Relaxed structures from a DFT study of atomic H adsorbed on fluorinated MgO(111), with 13.1 bridging F per nm²

They can include metastable forms and reference structures, such as a clean host or a free molecule. Learned potentials proposed many of the starting structures, and made any amorphous part.

A slab (F24HMg36O24, net moment 1 μB), relaxed in r2SCAN+rVV10 with the first 24 atoms held:
85
Lattice="10.2758 0 0 -5.1379 8.8991 0 0 0 24" pbc="T T F"
F 3.424 0.003 5
F 8.561 0.003 5
F 0.855 1.486 5
F 5.992 1.486 5
F -1.715 2.969 5
F 3.424 2.969 5
F 0.855 4.452 5
F 5.992 4.452 5
F -1.714 5.936 5
F 3.424 5.936 5
F -4.283 7.419 5
F 0.855 7.419 5
Mg -0.002 0.003 5.961
Mg 5.136 0.003 5.961
Mg 2.567 1.486 5.961
Mg 7.705 1.486 5.961
Mg -0.002 2.969 5.961
Mg 5.136 2.969 5.961
Mg -2.571 4.452 5.961
Mg 2.567 4.452 5.961
Mg -0.002 5.936 5.961
Mg 5.136 5.936 5.961
Mg -2.571 7.419 5.961
Mg 2.567 7.419 5.961
O 1.711 0.003 7.176
O 6.849 0.003 7.177
O -0.858 1.486 7.176
O 4.28 1.486 7.177
O 1.711 2.969 7.176
O 6.849 2.969 7.177
O -0.858 4.452 7.176
O 4.28 4.452 7.176
O -3.427 5.935 7.176
O 1.711 5.936 7.176
O -0.858 7.419 7.177
O 4.279 7.419 7.177
Mg 3.424 0.003 8.388
Mg 8.561 0.003 8.388
Mg 0.855 1.486 8.388
Mg 5.992 1.486 8.388
Mg -1.715 2.969 8.388
Mg 3.424 2.969 8.388
Mg 0.854 4.452 8.387
Mg 5.992 4.452 8.387
Mg -1.714 5.935 8.387
Mg 3.423 5.936 8.388
Mg -4.283 7.419 8.388
Mg 0.854 7.419 8.388
O -0.002 0.003 9.599
O 5.136 0.003 9.6
O 2.567 1.486 9.599
O 7.705 1.486 9.6
O -0.002 2.969 9.599
O 5.136 2.969 9.599
O -2.571 4.452 9.599
O 2.567 4.452 9.599
O -0.002 5.936 9.599
O 5.136 5.935 9.599
O -2.571 7.419 9.599
O 2.567 7.419 9.6
Mg 1.711 0.003 10.815
Mg 6.849 0.003 10.818
Mg -0.858 1.486 10.815
Mg 4.279 1.486 10.815
Mg 1.711 2.969 10.815
Mg 6.849 2.969 10.815
Mg -0.858 4.452 10.815
Mg 4.28 4.452 10.815
Mg -3.427 5.936 10.815
Mg 1.711 5.935 10.815
Mg -0.859 7.419 10.815
Mg 4.28 7.418 10.815
F 3.423 0.003 11.776
F 8.563 0.003 11.776
F 0.854 1.486 11.775
F 5.991 1.488 11.777
F -1.714 2.97 11.776
F 3.423 2.969 11.775
F 0.854 4.452 11.775
F 5.992 4.452 11.775
F -1.715 5.936 11.775
F 3.423 5.935 11.776
F -4.284 7.419 11.775
F 0.853 7.417 11.776
H 1.712 8.892 14.099

A slab (F24HMg36O24, net moment 1 μB), relaxed in r2SCAN+rVV10 with the first 24 atoms held:
85
Lattice="10.2758 0 0 -5.1379 8.8991 0 0 0 24" pbc="T T F"
F 3.424 0.003 5
F 8.561 0.003 5
F 0.855 1.486 5
F 5.992 1.486 5
F -1.715 2.969 5
F 3.424 2.969 5
F 0.855 4.452 5
F 5.992 4.452 5
F -1.714 5.936 5
F 3.424 5.936 5
F -4.283 7.419 5
F 0.855 7.419 5
Mg -0.002 0.003 5.961
Mg 5.136 0.003 5.961
Mg 2.567 1.486 5.961
Mg 7.705 1.486 5.961
Mg -0.002 2.969 5.961
Mg 5.136 2.969 5.961
Mg -2.571 4.452 5.961
Mg 2.567 4.452 5.961
Mg -0.002 5.936 5.961
Mg 5.136 5.936 5.961
Mg -2.571 7.419 5.961
Mg 2.567 7.419 5.961
O 1.711 0.003 7.177
O 6.848 0.003 7.177
O -0.858 1.486 7.177
O 4.28 1.486 7.177
O 1.711 2.969 7.177
O 6.849 2.969 7.177
O -0.858 4.452 7.177
O 4.279 4.452 7.177
O -3.427 5.936 7.177
O 1.711 5.936 7.177
O -0.858 7.419 7.177
O 4.28 7.419 7.177
Mg 3.423 0.003 8.388
Mg 8.561 0.003 8.388
Mg 0.854 1.486 8.388
Mg 5.992 1.486 8.388
Mg -1.715 2.969 8.388
Mg 3.423 2.969 8.388
Mg 0.854 4.452 8.388
Mg 5.992 4.452 8.388
Mg -1.715 5.936 8.388
Mg 3.423 5.936 8.388
Mg -4.284 7.419 8.388
Mg 0.854 7.419 8.388
O -0.002 0.003 9.6
O 5.136 0.003 9.6
O 2.567 1.486 9.6
O 7.705 1.486 9.6
O -0.002 2.969 9.6
O 5.136 2.969 9.6
O -2.571 4.452 9.6
O 2.567 4.452 9.6
O -0.002 5.936 9.6
O 5.135 5.936 9.6
O -2.571 7.419 9.6
O 2.567 7.419 9.6
Mg 1.71 0.003 10.816
Mg 6.849 0.004 10.815
Mg -0.858 1.486 10.816
Mg 4.279 1.486 10.816
Mg 1.711 2.969 10.815
Mg 6.848 2.97 10.816
Mg -0.859 4.452 10.815
Mg 4.279 4.452 10.816
Mg 1.71 5.936 10.815
Mg 6.847 5.936 10.815
Mg -0.859 7.419 10.815
Mg 4.279 7.419 10.816
F 3.423 0.003 11.776
F 8.561 0.003 11.776
F 0.854 1.486 11.776
F 5.992 1.486 11.776
F -1.715 2.97 11.776
F 3.423 2.969 11.776
F 0.855 4.451 11.775
F 5.992 4.452 11.776
F -1.716 5.936 11.775
F 3.423 5.936 11.776
F -4.284 7.419 11.776
F 0.855 7.42 11.775
H -0.029 5.94 14.126
